Relaxed structures: K(110) on W2C(111) (ζ-Fe2N structure)

The metal film is strained to fit the substrate, and the learned potential PET-MAD placed it. DFT then relaxed the substrate's upper half and the film's two nearest planes, with the rest of the film rigid.

The strained film alone (28 K atoms), relaxed in r2SCAN+rVV10:
28
Lattice="-10.1765 6.9967 0 -10.8613 -6.9967 0 0 0 32.7192" pbc="T T F"
K -18.763 0.316 15.504
K -9.646 1.792 15.544
K -4.984 2.993 15.605
K -6.441 -2.074 15.818
K -1.935 -1.198 15.788
K -14.048 0.656 15.764
K -11.212 -3.078 16.007
K -7.795 4.306 19.296
K -9.471 -0.612 19.489
K -4.875 0.355 19.475
K -16.958 2.3 19.48
K -12.383 3.239 19.512
K -11.226 -5.781 19.574
K -14.099 -1.734 19.57
K -14.552 -4.189 23.232
K -9.995 -3.19 23.232
K -5.438 -2.19 23.232
K -17.361 -0.191 23.232
K -12.804 0.808 23.232
K -8.247 1.808 23.232
K -11.057 5.806 23.232
K -10.868 -5.688 26.981
K -13.678 -1.69 26.981
K -9.121 -0.691 26.981
K -4.564 0.309 26.981
K -16.488 2.308 26.981
K -11.931 3.307 26.981
K -7.374 4.307 26.981

The substrate's slab alone (36 C and 72 W atoms), relaxed in r2SCAN+rVV10:
108
Lattice="-10.1765 6.9967 0 -10.8613 -6.9967 0 0 0 32.7192" pbc="T T F"
C -17.311 -2.426 5.5
C -10.298 -2.426 5.5
C -13.462 4.571 5.5
W -17.538 -0.291 5.623
W -10.526 -0.291 5.623
W -3.513 -0.291 5.623
C -18.834 1.266 5.622
C -11.822 1.266 5.622
C -4.809 1.266 5.622
W -15.232 -2.286 5.773
W -8.219 -2.286 5.773
W -11.383 4.711 5.773
W -12.291 -2.539 6.158
W -5.278 -2.539 6.158
W -8.442 4.457 6.158
C -12.141 -4.617 6.342
C -13.76 -0.995 6.308
C -6.747 -0.995 6.308
C -15.304 2.38 6.342
C -8.292 2.38 6.342
C -9.911 6.001 6.308
W -10.042 -4.396 6.373
W -13.206 2.601 6.373
W -6.193 2.601 6.373
W -14.212 -4.628 6.717
W -7.199 -4.628 6.717
W -10.363 2.369 6.717
W -15.243 0.372 6.924
W -8.231 0.372 6.924
W -1.218 0.372 6.924
W -19.361 0.063 7.44
W -12.348 0.063 7.44
W -5.336 0.063 7.44
W -17.068 -1.857 7.73
W -10.055 -1.857 7.73
W -3.042 -1.857 7.73
W -14.243 -2.066 8.267
W -7.23 -2.066 8.267
W -10.394 4.931 8.267
W -12.014 -3.974 8.517
W -15.178 3.022 8.517
W -8.165 3.022 8.517
C -14.095 -4.141 8.732
C -7.083 -4.141 8.732
C -15.679 -0.592 8.719
C -8.666 -0.592 8.719
C -1.654 -0.592 8.719
C -10.246 2.855 8.732
W -9.164 -4.27 8.983
W -12.328 2.727 8.983
W -5.315 2.727 8.983
W -17.092 0.824 9.302
W -10.08 0.824 9.302
W -3.067 0.824 9.302
C -10.584 -2.795 9.532
C -19.178 0.703 9.532
C -12.166 0.703 9.532
C -5.153 0.703 9.532
C -13.748 4.201 9.532
C -6.735 4.201 9.532
W -11.091 -6.431 9.735
W -14.255 0.566 9.735
W -7.242 0.566 9.735
W -12.039 -1.367 10.057
W -5.026 -1.367 10.057
W -8.19 5.63 10.057
W -16.11 -1.698 10.501
W -9.097 -1.698 10.501
W -12.261 5.298 10.501
W -13.904 -3.448 10.735
W -6.891 -3.447 10.735
W -10.055 3.549 10.735
W -11.123 -3.797 11.274
W -14.287 3.199 11.274
W -7.274 3.199 11.274
W -19.023 1.277 11.575
W -12.01 1.277 11.575
W -4.997 1.277 11.575
C -10.945 -5.906 11.739
C -14.109 1.09 11.739
C -7.096 1.09 11.739
W -16.236 0.985 11.977
W -9.224 0.985 11.977
W -2.211 0.985 11.977
W -13.946 -0.986 12.227
W -6.933 -0.986 12.227
W -10.097 6.01 12.227
W -18.163 -1.239 12.555
W -11.15 -1.239 12.555
W -4.137 -1.239 12.555
C -16.052 -0.969 12.637
C -9.039 -0.969 12.637
C -2.026 -0.969 12.637
C -7.458 -4.595 12.689
C -10.622 2.402 12.689
C -3.609 2.401 12.689
W -15.902 -3.049 12.846
W -8.889 -3.049 12.846
W -12.053 3.948 12.846
W -12.993 -3.306 13.254
W -5.98 -3.306 13.254
W -9.144 3.691 13.254
C -10.898 -3.097 13.54
C -14.062 3.9 13.54
C -7.05 3.9 13.54
W -10.783 -5.099 13.555
W -13.947 1.897 13.555
W -6.934 1.897 13.555

The strained film alone (28 K atoms), relaxed in r2SCAN+rVV10:
28
Lattice="-10.1765 6.9967 0 -10.8613 -6.9967 0 0 0 32.7192" pbc="T T F"
K -10.583 -4.324 15.684
K -6.026 -3.325 15.684
K -17.95 -1.326 15.684
K -13.393 -0.326 15.684
K -8.836 0.673 15.684
K -4.279 1.673 15.684
K -11.646 4.671 15.684
K -14.272 -2.824 19.524
K -9.715 -1.825 19.524
K -5.158 -0.825 19.524
K -0.601 0.174 19.524
K -17.082 1.174 19.524
K -12.525 2.173 19.524
K -7.968 3.173 19.524
K -10.584 -4.327 23.218
K -6.027 -3.327 23.218
K -17.951 -1.328 23.218
K -13.394 -0.329 23.218
K -8.837 0.671 23.218
K -4.28 1.67 23.218
K -11.647 4.669 23.218
K -14.268 -2.828 26.967
K -9.711 -1.828 26.967
K -5.154 -0.829 26.967
K -0.597 0.171 26.967
K -17.077 1.171 26.967
K -12.52 2.17 26.967
K -7.963 3.17 26.967
